Relaxed structures from a DFT study of the rock-salt TiN(001) / hcp Ru(0001) junction

They can include metastable forms and reference structures, such as a clean host or a free molecule. Learned potentials proposed many of the starting structures, and made any amorphous part.

The stack (N55Ru75Ti55), relaxed in r2SCAN under constraints:
185
Lattice="9.607 0 0 -2.9196 10.4014 0 0 0 33" pbc="T T F"
N 0 0 6.5
Ti 4.804 0 6.5
Ti 1.918 0.946 6.5
N 6.722 0.946 6.5
N 3.836 1.891 6.5
Ti 8.64 1.891 6.5
N 0.95 2.837 6.5
Ti 5.754 2.837 6.5
Ti 2.868 3.782 6.5
N 7.672 3.782 6.5
Ti -0.017 4.728 6.5
N 4.786 4.728 6.5
N 1.901 5.673 6.5
Ti 6.704 5.673 6.5
N -0.985 6.619 6.5
Ti 3.819 6.619 6.5
Ti 0.933 7.565 6.5
N 5.737 7.565 6.5
Ti -1.952 8.51 6.5
N 2.851 8.51 6.5
N -0.034 9.456 6.5
Ti 4.769 9.456 6.5
Ti 0 0 8.609
N 4.804 0 8.609
N 1.918 0.946 8.609
Ti 6.722 0.946 8.609
Ti 3.836 1.891 8.609
N 8.64 1.891 8.609
Ti 0.95 2.837 8.609
N 5.754 2.837 8.609
N 2.868 3.782 8.609
Ti 7.672 3.782 8.609
N -0.017 4.728 8.609
Ti 4.786 4.728 8.609
Ti 1.901 5.673 8.609
N 6.704 5.673 8.609
Ti -0.985 6.619 8.609
N 3.819 6.619 8.609
N 0.933 7.565 8.609
Ti 5.737 7.565 8.609
N -1.952 8.51 8.609
Ti 2.851 8.51 8.609
Ti -0.034 9.456 8.609
N 4.769 9.456 8.609
Ti 1.918 0.945 10.691
N 6.722 0.945 10.73
N 3.836 1.892 10.721
Ti 8.636 1.891 10.686
N 0.947 2.838 10.725
Ti 5.755 2.841 10.697
Ti 2.867 3.791 10.689
N 7.67 3.784 10.734
Ti -0.022 4.73 10.69
N 4.784 4.729 10.733
N 1.9 5.674 10.736
Ti 6.701 5.674 10.687
N -0.984 6.617 10.732
Ti 3.819 6.62 10.69
Ti 0.939 7.562 10.694
N 5.737 7.562 10.735
Ti -1.951 8.504 10.697
N 2.853 8.508 10.737
Ti 4.767 9.45 10.696
N -0.033 9.452 10.725
Ti 1.886 10.396 10.69
N 6.686 10.399 10.725
N 1.916 0.942 12.807
Ti 6.728 0.942 12.824
Ti 3.834 1.893 12.807
N 8.633 1.891 12.83
Ti 0.934 2.842 12.817
N 5.749 2.839 12.839
N 2.86 3.788 12.829
Ti 7.662 3.785 12.834
N -0.023 4.726 12.848
Ti 4.783 4.746 12.832
Ti 1.898 5.684 12.84
N 6.7 5.67 12.849
Ti -0.991 6.605 12.833
Ti 5.734 7.553 12.84
N -1.947 8.504 12.838
Ti 2.866 8.506 12.846
Ti -0.019 9.449 12.815
N 4.773 9.45 12.845
N 1.889 10.399 12.827
Ti 6.687 10.399 12.812
N 3.817 6.622 12.861
N 0.938 7.563 12.85
N 3.827 1.898 14.808
N 0.932 2.835 14.822
N -0.979 6.607 14.84
N -0.016 9.448 14.839
N -2.907 10.39 14.836
Ti 1.916 0.936 14.926
N 6.727 0.955 14.85
N 7.657 3.775 14.87
N 4.765 4.73 14.855
N 1.894 5.675 14.858
N 5.737 7.56 14.857
N 2.871 8.517 14.883
Ti 4.818 0.026 14.975
Ti 8.63 1.899 14.997
Ti 5.713 2.828 14.97
Ti 2.829 3.782 14.972
Ti -0.044 4.713 15.027
Ti 6.689 5.664 15.05
Ti 0.953 7.562 15.015
Ti -1.912 8.493 14.978
Ti 4.804 9.438 14.994
Ti 3.818 6.626 15.075
Ru 0.15 0.08 16.844
Ru 3.674 1.825 16.805
Ru 0.96 2.635 16.823
Ru -0.891 6.601 16.841
Ru 0.063 9.661 16.839
Ru 6.963 0.969 16.867
Ru 7.35 3.753 16.881
Ru 4.583 4.655 16.861
Ru 1.837 5.616 16.867
Ru 5.989 7.581 16.85
Ru 2.897 8.869 16.882
Ru 1.955 0.872 18.738
Ru 4.574 0.178 18.82
Ru 8.961 1.527 18.875
Ru 6.376 2.186 19.002
Ru 3.842 2.825 19.027
Ru 5.757 4.751 19.032
Ru 3.16 5.398 19.015
Ru 0.489 6.08 19.008
Ru 7.498 6.757 19.02
Ru -0.233 8.551 19.015
Ru 6.791 9.199 19.001
Ru 4.239 9.889 18.98
Ru 1.276 3.494 19.061
Ru 8.355 4.104 19.059
Ru 4.904 7.367 19.06
Ru 2.348 7.893 19.054
Ru 0.499 0.417 21.086
Ru 7.519 1.057 21.086
Ru 4.924 1.69 21.094
Ru 2.356 2.339 21.108
Ru -0.216 2.989 21.127
Ru 6.809 3.659 21.139
Ru 5.324 8.866 21.13
Ru 2.731 9.518 21.088
Ru 0.157 10.171 21.067
Ru 4.223 4.316 21.173
Ru 1.631 4.969 21.183
Ru -0.973 5.612 21.171
Ru 6.046 6.258 21.158
Ru 3.456 6.897 21.175
Ru 0.872 7.551 21.157
Ru -1.699 8.211 21.15
Ru 4.56 0.197 23.256
Ru 1.976 0.847 23.256
Ru 8.998 1.497 23.256
Ru 6.414 2.148 23.256
Ru 3.83 2.798 23.256
Ru 1.246 3.448 23.256
Ru 8.268 4.098 23.256
Ru 5.684 4.748 23.256
Ru 3.1 5.398 23.256
Ru 0.516 6.048 23.256
Ru 7.539 6.698 23.256
Ru 4.954 7.348 23.256
Ru 2.37 7.998 23.256
Ru -0.214 8.648 23.256
Ru 6.809 9.299 23.256
Ru 4.224 9.949 23.256
Ru 0.493 0.409 25.395
Ru 7.516 1.059 25.395
Ru 4.932 1.709 25.395
Ru 2.347 2.359 25.395
Ru -0.237 3.009 25.395
Ru 6.786 3.659 25.395
Ru 4.202 4.309 25.395
Ru 1.617 4.959 25.395
Ru -0.967 5.609 25.395
Ru 6.056 6.259 25.395
Ru 3.472 6.909 25.395
Ru 0.887 7.56 25.395
Ru -1.697 8.21 25.395
Ru 5.326 8.86 25.395
Ru 2.742 9.51 25.395
Ru 0.158 10.16 25.395

The stack (N55Ru75Ti55), relaxed in r2SCAN under constraints:
185
Lattice="9.607 0 0 -2.9196 10.4014 0 0 0 33" pbc="T T F"
N 0 0 6.5
Ti 4.804 0 6.5
Ti 1.918 0.946 6.5
N 6.722 0.946 6.5
N 3.836 1.891 6.5
Ti 8.64 1.891 6.5
N 0.95 2.837 6.5
Ti 5.754 2.837 6.5
Ti 2.868 3.782 6.5
N 7.672 3.782 6.5
Ti -0.017 4.728 6.5
N 4.786 4.728 6.5
N 1.901 5.673 6.5
Ti 6.704 5.673 6.5
N -0.985 6.619 6.5
Ti 3.819 6.619 6.5
Ti 0.933 7.565 6.5
N 5.737 7.565 6.5
Ti -1.952 8.51 6.5
N 2.851 8.51 6.5
N -0.034 9.456 6.5
Ti 4.769 9.456 6.5
Ti 0 0 8.609
N 4.804 0 8.609
N 1.918 0.946 8.609
Ti 6.722 0.946 8.609
Ti 3.836 1.891 8.609
N 8.64 1.891 8.609
Ti 0.95 2.837 8.609
N 5.754 2.837 8.609
N 2.868 3.782 8.609
Ti 7.672 3.782 8.609
N -0.017 4.728 8.609
Ti 4.786 4.728 8.609
Ti 1.901 5.673 8.609
N 6.704 5.673 8.609
Ti -0.985 6.619 8.609
N 3.819 6.619 8.609
N 0.933 7.565 8.609
Ti 5.737 7.565 8.609
N -1.952 8.51 8.609
Ti 2.851 8.51 8.609
Ti -0.034 9.456 8.609
N 4.769 9.456 8.609
Ti 1.917 0.937 10.69
N 6.719 0.942 10.728
N 3.832 1.888 10.728
Ti 8.644 1.885 10.699
N 0.951 2.833 10.725
Ti 5.754 2.835 10.692
Ti 2.867 3.779 10.695
N 7.671 3.783 10.719
Ti -0.018 4.73 10.699
N 4.785 4.73 10.724
N 1.901 5.677 10.724
Ti 6.703 5.681 10.695
N -0.984 6.623 10.728
Ti 3.819 6.625 10.687
Ti 0.932 7.571 10.689
N 5.74 7.568 10.735
Ti -1.949 8.515 10.694
N 2.855 8.511 10.734
N -0.034 9.455 10.744
Ti 4.774 9.455 10.689
N -2.919 10.399 10.743
Ti 1.879 10.396 10.695
Ti 6.723 0.935 12.818
Ti 3.824 1.883 12.819
N 8.639 1.888 12.827
Ti 0.953 2.82 12.809
N 5.748 2.838 12.821
N 2.864 3.781 12.831
Ti 7.665 3.78 12.794
N -0.019 4.728 12.825
Ti 4.778 4.729 12.807
Ti 1.904 5.682 12.812
N 6.705 5.677 12.834
Ti -0.98 6.641 12.823
N 3.823 6.618 12.838
N 0.934 7.568 12.845
Ti 5.741 7.578 12.842
Ti 2.848 8.507 12.843
N 4.777 9.457 12.848
N 1.883 10.4 12.841
N 1.916 0.938 12.861
N -1.949 8.514 12.871
Ti -0.039 9.457 12.864
Ti -2.91 10.392 12.857
N 6.711 0.952 14.84
N 3.815 1.893 14.845
N 0.935 2.834 14.842
N 7.658 3.786 14.827
N 4.778 4.723 14.839
N 1.909 5.666 14.825
N -0.972 6.621 14.836
N 2.88 8.501 14.841
Ti 8.608 1.925 14.945
Ti -0.028 4.724 14.94
N 5.754 7.562 14.852
N -0.03 9.456 14.916
N -2.908 10.399 14.916
Ti 4.831 0.022 14.993
Ti 5.731 2.865 14.955
Ti 2.846 3.793 14.959
Ti 6.715 5.653 14.969
Ti 3.834 6.577 15.012
Ti 0.949 7.543 15.031
Ti 4.787 9.459 15.037
Ti 1.907 0.945 15.063
Ti -1.933 8.499 15.077
Ru 6.437 1.105 16.846
Ru 7.673 3.637 16.835
Ru 1.782 5.647 16.82
Ru -0.98 6.539 16.832
Ru 5.871 7.451 16.848
Ru 3.114 8.369 16.841
Ru 9.191 0.291 16.904
Ru 3.649 1.955 16.854
Ru 0.854 2.805 16.854
Ru 4.81 4.553 16.851
Ru 0.474 9.408 16.907
Ru 4.553 0.859 18.93
Ru 1.926 1.541 18.89
Ru 8.917 2.244 18.868
Ru 6.295 2.934 18.894
Ru 3.043 6.159 18.936
Ru 0.438 6.768 18.935
Ru 7.124 0.216 19.023
Ru 3.702 3.577 18.978
Ru 1.143 4.26 18.974
Ru 8.17 4.9 18.98
Ru 5.605 5.566 19.001
Ru 7.445 7.419 18.97
Ru 4.799 8.098 19.017
Ru 2.228 8.731 19.09
Ru -0.373 9.399 19.133
Ru 6.778 9.978 19.116
Ru 8.533 0.748 21.114
Ru 5.952 1.39 21.087
Ru 3.367 2.028 21.086
Ru 0.772 2.676 21.086
Ru 7.795 3.316 21.076
Ru 5.217 3.972 21.086
Ru 2.635 4.634 21.101
Ru 0.055 5.29 21.112
Ru 7.085 5.942 21.13
Ru 4.499 6.588 21.138
Ru 1.912 7.223 21.142
Ru 1.507 0.113 21.178
Ru -0.676 7.87 21.17
Ru 6.336 8.518 21.187
Ru 3.747 9.186 21.176
Ru 1.162 9.851 21.17
Ru 7.053 0.293 23.254
Ru 4.469 0.943 23.254
Ru 1.885 1.593 23.254
Ru 8.908 2.243 23.254
Ru 6.323 2.893 23.254
Ru 3.739 3.543 23.254
Ru 1.155 4.193 23.254
Ru 8.178 4.843 23.254
Ru 5.593 5.493 23.254
Ru 3.009 6.144 23.254
Ru 0.425 6.794 23.254
Ru 7.448 7.444 23.254
Ru 4.864 8.094 23.254
Ru 2.279 8.744 23.254
Ru -0.305 9.394 23.254
Ru 6.718 10.044 23.254
Ru 1.513 0.081 25.393
Ru 8.536 0.732 25.393
Ru 5.952 1.382 25.393
Ru 3.367 2.032 25.393
Ru 0.783 2.682 25.393
Ru 7.806 3.332 25.393
Ru 5.222 3.982 25.393
Ru 2.637 4.632 25.393
Ru 0.053 5.282 25.393
Ru 7.076 5.932 25.393
Ru 4.492 6.582 25.393
Ru 1.908 7.232 25.393
Ru -0.677 7.883 25.393
Ru 6.346 8.533 25.393
Ru 3.762 9.183 25.393
Ru 1.178 9.833 25.393

The stack (N55Ru76Ti55), relaxed in r2SCAN under constraints:
186
Lattice="9.607 0 0 -2.9196 10.4014 0 0 0 33" pbc="T T F"
N 0 0 6.5
Ti 4.804 0 6.5
Ti 1.918 0.946 6.5
N 6.722 0.946 6.5
N 3.836 1.891 6.5
Ti 8.64 1.891 6.5
N 0.95 2.837 6.5
Ti 5.754 2.837 6.5
Ti 2.868 3.782 6.5
N 7.672 3.782 6.5
Ti -0.017 4.728 6.5
N 4.786 4.728 6.5
N 1.901 5.673 6.5
Ti 6.704 5.673 6.5
N -0.985 6.619 6.5
Ti 3.819 6.619 6.5
Ti 0.933 7.565 6.5
N 5.737 7.565 6.5
Ti -1.952 8.51 6.5
N 2.851 8.51 6.5
N -0.034 9.456 6.5
Ti 4.769 9.456 6.5
Ti 0 0 8.609
N 4.804 0 8.609
N 1.918 0.946 8.609
Ti 6.722 0.946 8.609
Ti 3.836 1.891 8.609
N 8.64 1.891 8.609
Ti 0.95 2.837 8.609
N 5.754 2.837 8.609
N 2.868 3.782 8.609
Ti 7.672 3.782 8.609
N -0.017 4.728 8.609
Ti 4.786 4.728 8.609
Ti 1.901 5.673 8.609
N 6.704 5.673 8.609
Ti -0.985 6.619 8.609
N 3.819 6.619 8.609
N 0.933 7.565 8.609
Ti 5.737 7.565 8.609
N -1.952 8.51 8.609
Ti 2.851 8.51 8.609
Ti -0.034 9.456 8.609
N 4.769 9.456 8.609
N 0.001 0.003 10.725
Ti 4.807 0.002 10.69
Ti 1.917 0.949 10.69
N 6.728 0.949 10.727
N 3.839 1.894 10.725
Ti 8.642 1.901 10.688
N 0.954 2.838 10.735
Ti 5.763 2.842 10.708
Ti 2.87 3.785 10.686
N 7.674 3.784 10.746
Ti -0.022 4.728 10.715
N 4.788 4.73 10.736
N 1.904 5.674 10.728
Ti 6.709 5.668 10.694
N -0.984 6.619 10.731
Ti 3.827 6.618 10.696
Ti 0.938 7.563 10.693
N 5.742 7.564 10.728
Ti -1.95 8.504 10.702
N 2.856 8.511 10.726
N -0.031 9.456 10.724
Ti 4.774 9.46 10.701
Ti 0.003 0.023 12.814
N 1.926 0.944 12.825
Ti 6.748 0.947 12.814
Ti 3.827 1.897 12.814
Ti 0.949 2.831 12.843
N 5.761 2.843 12.821
N 2.873 3.786 12.843
N -0.014 4.729 12.828
Ti 4.797 4.743 12.841
Ti 1.919 5.672 12.821
Ti -1 6.622 12.821
N 3.824 6.625 12.834
Ti 5.748 7.543 12.818
N 0.938 7.57 12.84
N -1.947 8.514 12.833
Ti 2.856 8.512 12.807
Ti -0.023 9.455 12.804
N 4.778 9.454 12.831
N 1.893 10.399 12.833
N 8.643 1.904 12.869
Ti 7.682 3.789 12.853
N 6.714 5.667 12.878
N 0.011 0.006 14.834
N 6.748 0.931 14.841
N 3.855 1.884 14.841
N -0.016 9.458 14.841
N 0.987 2.827 14.872
Ti 5.725 2.798 14.886
N 4.763 4.747 14.882
Ti 0.025 4.783 14.893
N 1.898 5.69 14.865
N -0.994 6.642 14.874
N 5.748 7.565 14.861
Ti -1.947 8.526 14.947
N 2.857 8.514 14.861
Ti 4.788 9.445 14.947
Ti 1.948 0.913 14.96
Ti 2.874 3.782 15.037
Ti 3.811 6.655 14.971
Ti 0.946 7.612 14.993
Ti 1.896 10.366 14.989
Ti 8.643 1.886 15.114
N 7.68 3.785 15.077
Ti 6.716 5.679 15.127
Ru 0.009 0.009 16.839
Ru 6.779 0.772 16.859
Ru 4.145 1.82 16.852
Ru 1.368 2.583 16.886
Ru 4.401 4.991 16.899
Ru 1.663 5.792 16.89
Ru -1.017 6.809 16.908
Ru 5.765 7.559 16.881
Ru 2.979 8.397 16.886
Ru -0.114 9.567 16.857
Ru 6.575 3.432 17.084
Ru -0.708 4.153 17.146
Ru 1.431 0.555 18.885
Ru 8.425 1.148 18.948
Ru 4.369 7.028 18.947
Ru 5.824 1.857 19.006
Ru -0.005 5.733 19.04
Ru 6.971 6.377 18.99
Ru 1.767 7.699 19.029
Ru -0.792 8.387 19.037
Ru 6.243 9.03 19.021
Ru 3.658 9.691 19.03
Ru 1.09 10.318 19.015
Ru 3.193 2.506 19.062
Ru 2.612 5.021 19.068
Ru 0.661 3.147 19.176
Ru 5.189 4.382 19.154
Ru 7.683 3.789 19.302
Ru 5.152 10.1 21.147
Ru 5.488 0.332 21.208
Ru 2.904 0.979 21.172
Ru 0.316 1.624 21.202
Ru 4.745 2.916 21.235
Ru 2.17 3.591 21.237
Ru 6.591 4.924 21.247
Ru 4.013 5.551 21.211
Ru 1.436 6.187 21.189
Ru -1.156 6.837 21.19
Ru 5.859 7.474 21.158
Ru 3.292 8.12 21.158
Ru 0.7 8.783 21.159
Ru -1.876 9.445 21.171
Ru 7.338 2.247 21.251
Ru -0.402 4.266 21.282
Ru 1.42 0.548 23.327
Ru 8.443 1.198 23.327
Ru 5.859 1.848 23.327
Ru 3.275 2.498 23.327
Ru 0.69 3.148 23.327
Ru 7.713 3.798 23.327
Ru 5.129 4.448 23.327
Ru 2.545 5.098 23.327
Ru -0.04 5.748 23.327
Ru 6.983 6.398 23.327
Ru 4.399 7.049 23.327
Ru 1.815 7.699 23.327
Ru -0.769 8.349 23.327
Ru 6.253 8.999 23.327
Ru 3.669 9.649 23.327
Ru 1.085 10.299 23.327
Ru 5.487 0.336 25.466
Ru 2.903 0.986 25.466
Ru 0.319 1.637 25.466
Ru 7.341 2.287 25.466
Ru 4.757 2.937 25.466
Ru 2.173 3.587 25.466
Ru -0.411 4.237 25.466
Ru 6.611 4.887 25.466
Ru 4.027 5.537 25.466
Ru 1.443 6.187 25.466
Ru -1.141 6.837 25.466
Ru 5.882 7.487 25.466
Ru 3.297 8.137 25.466
Ru 0.713 8.787 25.466
Ru -1.871 9.438 25.466
Ru 5.152 10.088 25.466

The stack (N55Ru80Ti55), relaxed in r2SCAN under constraints:
190
Lattice="9.607 0 0 -2.9196 10.4014 0 0 0 33" pbc="T T F"
N 0 0 6.5
Ti 4.804 0 6.5
Ti 1.918 0.946 6.5
N 6.722 0.946 6.5
N 3.836 1.891 6.5
Ti 8.64 1.891 6.5
N 0.95 2.837 6.5
Ti 5.754 2.837 6.5
Ti 2.868 3.782 6.5
N 7.672 3.782 6.5
Ti -0.017 4.728 6.5
N 4.786 4.728 6.5
N 1.901 5.673 6.5
Ti 6.704 5.673 6.5
N -0.985 6.619 6.5
Ti 3.819 6.619 6.5
Ti 0.933 7.565 6.5
N 5.737 7.565 6.5
Ti -1.952 8.51 6.5
N 2.851 8.51 6.5
N -0.034 9.456 6.5
Ti 4.769 9.456 6.5
Ti 0 0 8.609
N 4.804 0 8.609
N 1.918 0.946 8.609
Ti 6.722 0.946 8.609
Ti 3.836 1.891 8.609
N 8.64 1.891 8.609
Ti 0.95 2.837 8.609
N 5.754 2.837 8.609
N 2.868 3.782 8.609
Ti 7.672 3.782 8.609
N -0.017 4.728 8.609
Ti 4.786 4.728 8.609
Ti 1.901 5.673 8.609
N 6.704 5.673 8.609
Ti -0.985 6.619 8.609
N 3.819 6.619 8.609
N 0.933 7.565 8.609
Ti 5.737 7.565 8.609
N -1.952 8.51 8.609
Ti 2.851 8.51 8.609
Ti -0.034 9.456 8.609
N 4.769 9.456 8.609
N -0.001 0.003 10.724
Ti 4.799 0.006 10.704
Ti 1.919 0.95 10.709
N 6.72 0.951 10.73
N 3.836 1.894 10.737
Ti 8.644 1.897 10.717
N 0.952 2.838 10.732
Ti 5.756 2.842 10.72
Ti 2.868 3.779 10.717
N 7.672 3.782 10.729
Ti -0.02 4.722 10.715
N 4.787 4.727 10.738
N 1.903 5.67 10.732
Ti 6.706 5.669 10.708
N -0.982 6.616 10.726
Ti 3.826 6.615 10.705
Ti 0.937 7.561 10.705
N 5.739 7.564 10.72
Ti -1.953 8.51 10.704
N 2.852 8.511 10.716
N -0.035 9.457 10.72
Ti 4.765 9.461 10.702
N 4.794 0.001 12.829
Ti 9.586 0.002 12.813
N 1.911 0.947 12.834
Ti 6.706 0.947 12.826
Ti 3.839 1.902 12.848
N 8.634 1.895 12.848
Ti 0.958 2.842 12.839
Ti 7.668 3.779 12.835
Ti 1.913 5.667 12.832
N 6.712 5.672 12.837
Ti -0.961 6.618 12.819
N 3.83 6.62 12.822
N 0.941 7.566 12.815
Ti 5.757 7.569 12.805
N -1.949 8.511 12.817
Ti 2.855 8.516 12.802
Ti -0.047 9.459 12.804
N 4.766 9.457 12.822
N 5.749 2.842 12.865
N 2.874 3.78 12.865
N -0.009 4.722 12.854
Ti 4.782 4.717 12.853
Ti 1.939 0.911 14.933
N 6.679 0.907 14.938
N 1.939 5.714 14.938
Ti 6.686 5.709 14.937
N -0.919 6.647 14.916
Ti 3.847 6.669 14.909
Ti 0.977 7.583 14.896
N 5.801 7.576 14.917
Ti -1.951 8.521 14.91
N 2.862 8.513 14.904
N -0.087 9.451 14.925
Ti 4.732 9.456 14.925
Ti 1.855 10.365 14.934
N 6.624 10.376 14.912
N 3.818 1.844 14.961
Ti 8.694 1.855 14.958
N 0.942 2.794 14.966
Ti 5.81 2.788 15.012
Ti 2.818 3.813 15.039
N 7.668 3.8 14.958
Ti -0.083 4.762 14.986
N 4.797 4.783 14.967
Ru 6.372 0.499 17.046
Ru 2.208 6.223 17.03
Ru -0.416 6.888 17.031
Ru 6.098 10.23 17.044
Ru 3.734 1.213 17.086
Ru 4.813 5.523 17.086
Ru 6.576 7.537 17.07
Ru -0.928 9.537 17.089
Ru 1.112 1.889 17.179
Ru 4.044 8.179 17.199
Ru 1.551 8.816 17.212
Ru 7.411 4.908 17.277
Ru 8.138 2.455 17.357
Ru 5.561 3.05 17.449
Ru 0.399 4.321 17.413
Ru 2.994 3.678 17.465
Ru -2.518 9.108 19.216
Ru 4.825 0.007 19.295
Ru 2.23 0.66 19.28
Ru -0.348 1.289 19.309
Ru 0.755 5.894 19.338
Ru 7.762 6.526 19.268
Ru 5.184 7.162 19.271
Ru 2.61 7.801 19.307
Ru 0.041 8.459 19.257
Ru 4.508 9.76 19.267
Ru 6.676 1.926 19.4
Ru -1.075 3.917 19.446
Ru 5.942 4.59 19.407
Ru 3.357 5.245 19.382
Ru 4.089 2.574 19.454
Ru 1.508 3.246 19.461
Ru 6.298 0.418 21.47
Ru 3.706 1.063 21.481
Ru 1.126 1.717 21.488
Ru 8.158 2.377 21.501
Ru 5.578 3.046 21.508
Ru 2.992 3.707 21.515
Ru 0.404 4.364 21.514
Ru 7.421 5.018 21.5
Ru 4.836 5.666 21.486
Ru 2.244 6.311 21.476
Ru -0.346 6.962 21.462
Ru 6.688 7.607 21.46
Ru 4.11 8.251 21.468
Ru 1.52 8.894 21.468
Ru -1.065 9.54 21.457
Ru 5.966 10.18 21.461
Ru 4.816 0.006 23.614
Ru 2.231 0.656 23.614
Ru -0.353 1.306 23.614
Ru 6.67 1.956 23.614
Ru 4.086 2.606 23.614
Ru 1.501 3.256 23.614
Ru -1.083 3.906 23.614
Ru 5.94 4.556 23.614
Ru 3.356 5.206 23.614
Ru 0.772 5.857 23.614
Ru -1.813 6.507 23.614
Ru 5.21 7.157 23.614
Ru 2.626 7.807 23.614
Ru 0.042 8.457 23.614
Ru -2.543 9.107 23.614
Ru 4.48 9.757 23.614
Ru 6.298 0.445 25.753
Ru 3.714 1.095 25.753
Ru 1.13 1.745 25.753
Ru 8.153 2.395 25.753
Ru 5.568 3.045 25.753
Ru 2.984 3.695 25.753
Ru 0.4 4.345 25.753
Ru 7.423 4.995 25.753
Ru 4.838 5.645 25.753
Ru 2.254 6.295 25.753
Ru -0.33 6.945 25.753
Ru 6.693 7.596 25.753
Ru 4.108 8.246 25.753
Ru 1.524 8.896 25.753
Ru -1.06 9.546 25.753
Ru 5.963 10.196 25.753

The stack (N55Ru74Ti55), relaxed in r2SCAN under constraints:
184
Lattice="9.607 0 0 -2.9196 10.4014 0 0 0 33" pbc="T T F"
N 0 0 6.5
Ti 4.804 0 6.5
Ti 1.918 0.946 6.5
N 6.722 0.946 6.5
N 3.836 1.891 6.5
Ti 8.64 1.891 6.5
N 0.95 2.837 6.5
Ti 5.754 2.837 6.5
Ti 2.868 3.782 6.5
N 7.672 3.782 6.5
Ti -0.017 4.728 6.5
N 4.786 4.728 6.5
N 1.901 5.673 6.5
Ti 6.704 5.673 6.5
N -0.985 6.619 6.5
Ti 3.819 6.619 6.5
Ti 0.933 7.565 6.5
N 5.737 7.565 6.5
Ti -1.952 8.51 6.5
N 2.851 8.51 6.5
N -0.034 9.456 6.5
Ti 4.769 9.456 6.5
Ti 0 0 8.609
N 4.804 0 8.609
N 1.918 0.946 8.609
Ti 6.722 0.946 8.609
Ti 3.836 1.891 8.609
N 8.64 1.891 8.609
Ti 0.95 2.837 8.609
N 5.754 2.837 8.609
N 2.868 3.782 8.609
Ti 7.672 3.782 8.609
N -0.017 4.728 8.609
Ti 4.786 4.728 8.609
Ti 1.901 5.673 8.609
N 6.704 5.673 8.609
Ti -0.985 6.619 8.609
N 3.819 6.619 8.609
N 0.933 7.565 8.609
Ti 5.737 7.565 8.609
N -1.952 8.51 8.609
Ti 2.851 8.51 8.609
Ti -0.034 9.456 8.609
N 4.769 9.456 8.609
N 0 0.004 10.716
Ti 4.803 0.01 10.688
Ti 1.915 0.958 10.691
N 6.724 0.953 10.73
N 3.838 1.897 10.732
Ti 8.638 1.905 10.698
N 0.951 2.841 10.745
Ti 5.757 2.846 10.703
Ti 2.868 3.783 10.692
N 7.672 3.783 10.731
Ti -0.022 4.722 10.707
N 4.786 4.725 10.746
N 1.899 5.668 10.733
Ti 6.707 5.662 10.706
N -0.986 6.612 10.734
Ti 3.824 6.607 10.697
Ti 0.934 7.554 10.69
N 5.738 7.561 10.718
Ti -1.952 8.502 10.695
N 2.852 8.509 10.716
N -0.034 9.457 10.716
Ti 4.769 9.46 10.695
Ti -0.003 0.024 12.797
N 4.807 0.004 12.821
N 1.917 0.951 12.821
Ti 6.723 0.968 12.83
Ti 3.836 1.91 12.843
Ti 7.671 3.785 12.837
Ti 1.898 5.658 12.841
Ti -0.986 6.599 12.839
N 3.821 6.614 12.824
Ti 5.744 7.54 12.799
N 0.93 7.56 12.824
N -1.954 8.505 12.816
Ti 2.851 8.507 12.787
Ti -0.034 9.456 12.787
N 4.772 9.459 12.813
N 8.638 1.901 12.861
Ti 0.942 2.85 12.875
N 5.758 2.843 12.874
N 2.868 3.785 12.859
N -0.022 4.725 12.877
Ti 4.794 4.718 12.874
N 6.707 5.665 12.872
N 0.005 0.001 14.8
N 6.732 0.94 14.843
N 3.853 1.889 14.841
N 5.736 7.563 14.822
N 2.848 8.512 14.815
N -0.028 9.451 14.801
Ti 1.93 0.896 14.947
N 0.946 2.839 14.913
N 4.793 4.729 14.939
N 1.882 5.681 14.854
N -0.996 6.626 14.879
Ti 3.812 6.662 14.936
Ti 0.926 7.597 14.948
Ti -1.975 8.52 14.916
Ti 4.79 9.446 14.913
Ti 1.896 10.368 14.945
Ti 8.621 1.9 15.037
Ti 5.795 2.833 15.039
Ti 2.869 3.788 15.037
N 7.672 3.783 14.981
Ti -0.06 4.726 15.035
Ti 6.724 5.662 15.042
Ru 9.581 0.022 16.789
Ru 6.774 0.755 16.83
Ru 4.044 1.718 16.826
Ru 5.74 7.527 16.828
Ru 2.953 8.397 16.821
Ru -0.118 9.496 16.803
Ru 1.367 2.559 16.886
Ru 4.351 5.06 16.921
Ru 1.662 5.839 16.851
Ru -1.046 6.811 16.887
Ru 1.379 0.495 18.849
Ru 8.369 1.132 18.872
Ru 5.748 1.821 18.912
Ru -0.045 5.631 18.918
Ru 6.921 6.325 18.874
Ru 4.309 7.024 18.882
Ru 1.705 7.689 18.935
Ru 6.183 9.007 18.949
Ru 3.177 2.466 19.031
Ru 7.657 3.773 19.003
Ru 5.145 4.338 19.05
Ru 2.524 4.974 19.004
Ru -0.856 8.375 18.981
Ru 3.601 9.634 18.966
Ru 1.032 10.288 18.951
Ru 0.559 3.113 19.073
Ru 5.433 0.311 21.097
Ru 2.838 0.942 21.1
Ru 0.25 1.589 21.111
Ru 7.274 2.253 21.105
Ru 4.684 2.886 21.145
Ru 2.088 3.55 21.143
Ru -0.502 4.216 21.129
Ru 6.552 4.86 21.094
Ru 3.962 5.508 21.085
Ru 1.366 6.145 21.081
Ru -1.221 6.788 21.084
Ru 5.799 7.436 21.067
Ru 3.216 8.079 21.071
Ru 0.639 8.743 21.08
Ru -1.944 9.406 21.088
Ru 5.09 10.065 21.075
Ru 1.351 0.509 23.221
Ru 8.374 1.159 23.221
Ru 5.79 1.809 23.221
Ru 3.206 2.459 23.221
Ru 0.621 3.109 23.221
Ru 7.644 3.759 23.221
Ru 5.06 4.409 23.221
Ru 2.476 5.059 23.221
Ru -0.109 5.709 23.221
Ru 6.914 6.359 23.221
Ru 4.33 7.009 23.221
Ru 1.746 7.66 23.221
Ru -0.838 8.31 23.221
Ru 6.184 8.96 23.221
Ru 3.6 9.61 23.221
Ru 1.016 10.26 23.221
Ru 5.418 0.297 25.36
Ru 2.834 0.947 25.36
Ru 0.25 1.597 25.36
Ru 7.272 2.248 25.36
Ru 4.688 2.898 25.36
Ru 2.104 3.548 25.36
Ru -0.48 4.198 25.36
Ru 6.543 4.848 25.36
Ru 3.958 5.498 25.36
Ru 1.374 6.148 25.36
Ru -1.21 6.798 25.36
Ru 5.813 7.448 25.36
Ru 3.228 8.098 25.36
Ru 0.644 8.748 25.36
Ru -1.94 9.398 25.36
Ru 5.083 10.049 25.36
